Relaxed crystal structures

Y4CoSi2 (I4/mmm), relaxed in r2SCAN:
{"group": "I4/mmm", "cell": {"a": 4.902, "c": 13.681}, "sites": [["Y", "8g", 0, 0.5, 0.1199], ["Co", "2a", 0, 0, 0], ["Si", "4e", 0, 0, 0.2496]]}

Y4CoSi2 (P-3), relaxed in r2SCAN:
{"group": "P-3", "cell": {"a": 11.607, "c": 4.18}, "sites": [["Y", "6g", 0.237, 0.226, 0.2507], ["Y", "6g", 0.519, 0.1406, 0.251], ["Si", "6g", 0.1566, 0.439, 0.2485], ["Co", "2d", "1/3", "2/3", 0.2498], ["Co", "1a", 0, 0, 0]]}

Y4CoSi2 (C2/m), relaxed in r2SCAN:
{"group": "C2/m", "cell": {"a": 13.411, "b": 4.126, "c": 11.851, "beta": 93.06}, "sites": [["Y", "4i", 0.9645, 0, 0.1421], ["Y", "4i", 0.2281, 0, 0.1325], ["Y", "4i", 0.1594, 0, 0.4123], ["Y", "4i", 0.4338, 0, 0.3722], ["Si", "4i", 0.5924, 0, 0.0315], ["Co", "4i", 0.6069, 0, 0.2413], ["Si", "4i", 0.788, 0, 0.3094]]}

Y4CoSi2 (P-6), relaxed in r2SCAN:
{"group": "P-6", "cell": {"a": 11.643, "c": 8.299}, "sites": [["Y", "3j", 0.238, 0.2264, 0], ["Y", "3k", 0.2295, 0.2161, 0.5], ["Y", "6l", 0.758, 0.7702, 0.2431], ["Y", "3j", 0.5222, 0.1415, 0], ["Y", "3k", 0.5178, 0.1404, 0.5], ["Y", "6l", 0.4818, 0.8593, 0.2534], ["Si", "3j", 0.1592, 0.4433, 0], ["Si", "3k", 0.1582, 0.438, 0.5], ["Si", "6l", 0.8425, 0.5609, 0.2528], ["Co", "1c", "1/3", "2/3", 0], ["Co", "1d", "1/3", "2/3", 0.5], ["Co", "2i", "2/3", "1/3", 0.2525], ["Co", "2g", 0, 0, 0.1388]]}

Y4CoSi2 (C2/m), relaxed in r2SCAN:
{"group": "C2/m", "cell": {"a": 13.155, "b": 4.167, "c": 11.981, "beta": 93.81}, "sites": [["Y", "4i", 0.9716, 0, 0.1357], ["Y", "4i", 0.2402, 0, 0.123], ["Y", "4i", 0.1585, 0, 0.4127], ["Y", "4i", 0.435, 0, 0.3681], ["Co", "4i", 0.5848, 0, 0.0319], ["Si", "4i", 0.6142, 0, 0.2345], ["Si", "4i", 0.7903, 0, 0.3112]]}

Y4CoSi2 (Cm), relaxed in r2SCAN:
{"group": "Cm", "cell": {"a": 13.401, "b": 4.119, "c": 11.966, "beta": 95.1}, "sites": [["Y", "2a", 0.9645, 0, 0.1421], ["Y", "2a", 0.2307, 0, 0.1372], ["Y", "2a", 0.1607, 0, 0.4175], ["Y", "2a", 0.4349, 0, 0.3727], ["Y", "2a", 0.0336, 0, 0.871], ["Y", "2a", 0.7673, 0, 0.8846], ["Y", "2a", 0.843, 0, 0.5947], ["Y", "2a", 0.5689, 0, 0.6363], ["Si", "2a", 0.7868, 0, 0.3206], ["Co", "2a", 0.6068, 0, 0.2443], ["Si", "2a", 0.5897, 0, 0.037], ["Co", "2a", 0.404, 0, 0.9804], ["Si", "2a", 0.3921, 0, 0.7734], ["Si", "2a", 0.2153, 0, 0.6962]]}

Y4CoSi2 (P-3), relaxed in r2SCAN:
{"group": "P-3", "cell": {"a": 11.655, "c": 12.451}, "sites": [["Y", "6g", 0.2377, 0.2259, 0.0843], ["Y", "6g", 0.237, 0.2231, 0.4119], ["Y", "6g", 0.2431, 0.2307, 0.7533], ["Y", "6g", 0.5205, 0.1417, 0.0834], ["Y", "6g", 0.5179, 0.14, 0.4178], ["Y", "6g", 0.5197, 0.1412, 0.7485], ["Si", "6g", 0.1588, 0.4417, 0.0828], ["Si", "6g", 0.1579, 0.4378, 0.4183], ["Si", "6g", 0.1586, 0.441, 0.7491], ["Co", "2d", "1/3", "2/3", 0.0826], ["Co", "2d", "1/3", "2/3", 0.4172], ["Co", "2d", "1/3", "2/3", 0.7487], ["Co", "1a", 0, 0, 0], ["Co", "2c", 0, 0, 0.1866]]}

Y4CoSi2 (C2), relaxed in r2SCAN:
{"group": "C2", "cell": {"a": 12.246, "b": 8.552, "c": 8.831, "beta": 132.95}, "sites": [["Y", "4c", 0.0149, 0, 0.2185], ["Y", "4c", 0.1295, 0.628, 0.8252], ["Y", "4c", 0.1783, 0.4013, 0.2381], ["Y", "4c", 0.1889, 0.2997, 0.6243], ["Co", "4c", 0.1825, 0.6409, 0.5195], ["Si", "2a", 0, 0.7067, 0], ["Si", "2b", 0, 0.8459, 0.5], ["Si", "4c", 0.0939, 0.3044, 0.8456]]}

Y4Si3 (I-43d), no spin, relaxed in r2SCAN:
{"group": "I-43d", "cell": {"a": 8.796}, "sites": [["Y", "16c", 0.0658, 0.0658, 0.0658], ["Si", "12a", 0.375, 0, 0.25]]}

Y4CoSi2 (Pm), relaxed in r2SCAN:
{"group": "Pm", "cell": {"a": 11.519, "b": 4.198, "c": 11.554, "beta": 119.84}, "sites": [["Y", "1a", 0, 0, 0], ["Y", "1a", 0.0623, 0, 0.3724], ["Y", "1a", 0.1876, 0, 0.7681], ["Y", "1a", 0.4186, 0, 0.1896], ["Y", "1a", 0.7278, 0, 0.1304], ["Y", "1a", 0.8204, 0, 0.4662], ["Y", "1b", 0.2198, 0.5, 0.2497], ["Y", "1b", 0.3481, 0.5, 0.6169], ["Y", "1b", 0.4486, 0.5, 0.9728], ["Y", "1b", 0.5794, 0.5, 0.499], ["Y", "1b", 0.6957, 0.5, 0.8494], ["Y", "1b", 0.9382, 0.5, 0.7392], ["Co", "1a", 0.5588, 0, 0.6598], ["Co", "1a", 0.7703, 0, 0.7091], ["Co", "1b", 0.8633, 0.5, 0.3225], ["Si", "1a", 0.3686, 0, 0.4375], ["Si", "1a", 0.4942, 0, 0.8284], ["Si", "1b", 0.0532, 0.5, 0.553], ["Si", "1b", 0.203, 0.5, 0.9872], ["Si", "1b", 0.6335, 0.5, 0.263], ["Si", "1b", 0.9252, 0.5, 0.145]]}

Y4CoSi2 (Pnma), relaxed in r2SCAN:
{"group": "Pnma", "cell": {"a": 7.271, "b": 23.276, "c": 7.709}, "sites": [["Y", "8d", 0.3629, 0.1601, 0.0196], ["Y", "8d", 0.0267, 0.0642, 0.1834], ["Y", "8d", 0.6874, 0.0806, 0.8293], ["Y", "4c", 0.0269, 0.25, 0.1653], ["Y", "4c", 0.6898, 0.25, 0.8209], ["Co", "8d", 0.2438, 0.1574, 0.3753], ["Si", "8d", 0.9793, 0.16, 0.8885], ["Si", "8d", 0.8534, 0.0248, 0.5334]]}

Y4CoSi2 (P21), relaxed in r2SCAN:
{"group": "P2_1", "cell": {"a": 23.043, "b": 4.241, "c": 11.589, "beta": 119.62}, "sites": [["Y", "2a", 0.1187, 0.2536, 0.2258], ["Y", "2a", 0.8837, 0.25, 0.0101], ["Y", "2a", 0.9964, 0.2539, 0.7643], ["Y", "2a", 0.6225, 0.2526, 0.2368], ["Y", "2a", 0.3935, 0.2525, 0.0108], ["Y", "2a", 0.4902, 0.2525, 0.7502], ["Y", "2a", 0.2623, 0.2524, 0.1361], ["Y", "2a", 0.4295, 0.2524, 0.3746], ["Y", "2a", 0.3101, 0.2526, 0.4756], ["Y", "2a", 0.7572, 0.2524, 0.1445], ["Y", "2a", 0.9297, 0.2522, 0.38], ["Y", "2a", 0.8102, 0.253, 0.4829], ["Si", "2a", 0.0774, 0.2534, 0.4375], ["Si", "2a", 0.2812, 0.2527, 0.7145], ["Si", "2a", 0.1434, 0.2511, 0.8419], ["Si", "2a", 0.5801, 0.2524, 0.4461], ["Si", "2a", 0.779, 0.2528, 0.7184], ["Si", "2a", 0.6379, 0.2525, 0.8503], ["Co", "2a", 0.1651, 0.2525, 0.6594], ["Co", "2a", 0.6678, 0.2527, 0.6769], ["Co", "2a", 1.0047, -0.0045, 0.9984]]}

Y4CoSi2 (C2/m), relaxed in r2SCAN:
{"group": "I2/m", "cell": {"a": 12.083, "b": 4.143, "c": 13.309, "beta": 97.21}, "sites": [["Y", "4i", 0.1284, 0, 0.9427], ["Y", "4i", 0.127, 0, 0.2054], ["Y", "4i", 0.4086, 0, 0.0873], ["Y", "4i", 0.8416, 0, 0.3448], ["Co", "4i", 0.5422, 0, 0.5791], ["Si", "4i", 0.7408, 0, 0.5861], ["Si", "4i", 0.4327, 0, 0.7206]]}

Y4CoSi2 (P-6), relaxed in r2SCAN:
{"group": "P-6", "cell": {"a": 20.07, "c": 4.175}, "sites": [["Y", "3j", 0.2336, 0.1583, 0], ["Y", "3j", 0.5777, 0.8335, 0], ["Y", "3j", 0.9098, 0.4994, 0], ["Y", "3j", 0.0788, 0.9611, 0], ["Y", "3j", 0.4104, 0.628, 0], ["Y", "3j", 0.7442, 0.295, 0], ["Y", "3k", 0.1911, 0.2665, 0.5], ["Y", "3k", 0.5261, 0.9365, 0.5], ["Y", "3k", 0.8607, 0.6065, 0.5], ["Y", "3k", 0.9695, 0.2203, 0.5], ["Y", "3k", 0.3025, 0.8882, 0.5], ["Y", "3k", 0.6367, 0.5568, 0.5], ["Co", "3k", 0.1263, 0.0902, 0.5], ["Si", "3k", 0.4661, 0.7566, 0.5], ["Si", "3k", 0.799, 0.4231, 0.5], ["Si", "3j", 0.097, 0.2932, 0], ["Si", "3j", 0.429, 0.9587, 0], ["Si", "3j", 0.7626, 0.6258, 0], ["Si", "3j", -0.0018, 0.6681, 0], ["Co", "3j", 0.0017, 0.3316, 0], ["Co", "1b", 0, 0, 0.5], ["Co", "1d", "1/3", "2/3", 0.5], ["Co", "1f", "2/3", "1/3", 0.5]]}

Y4CoSi2 (Pnma), relaxed in r2SCAN:
{"group": "Pnma", "cell": {"a": 14.757, "b": 4.06, "c": 11.216}, "sites": [["Y", "4c", 0.0428, 0.25, 0.221], ["Y", "4c", 0.1289, 0.25, 0.9157], ["Y", "4c", 0.2639, 0.25, 0.6583], ["Y", "4c", 0.3893, 0.25, 0.9789], ["Co", "4c", 0.36, 0.25, 0.2299], ["Si", "4c", 0.0665, 0.25, 0.6641], ["Si", "4c", 0.229, 0.25, 0.3585]]}
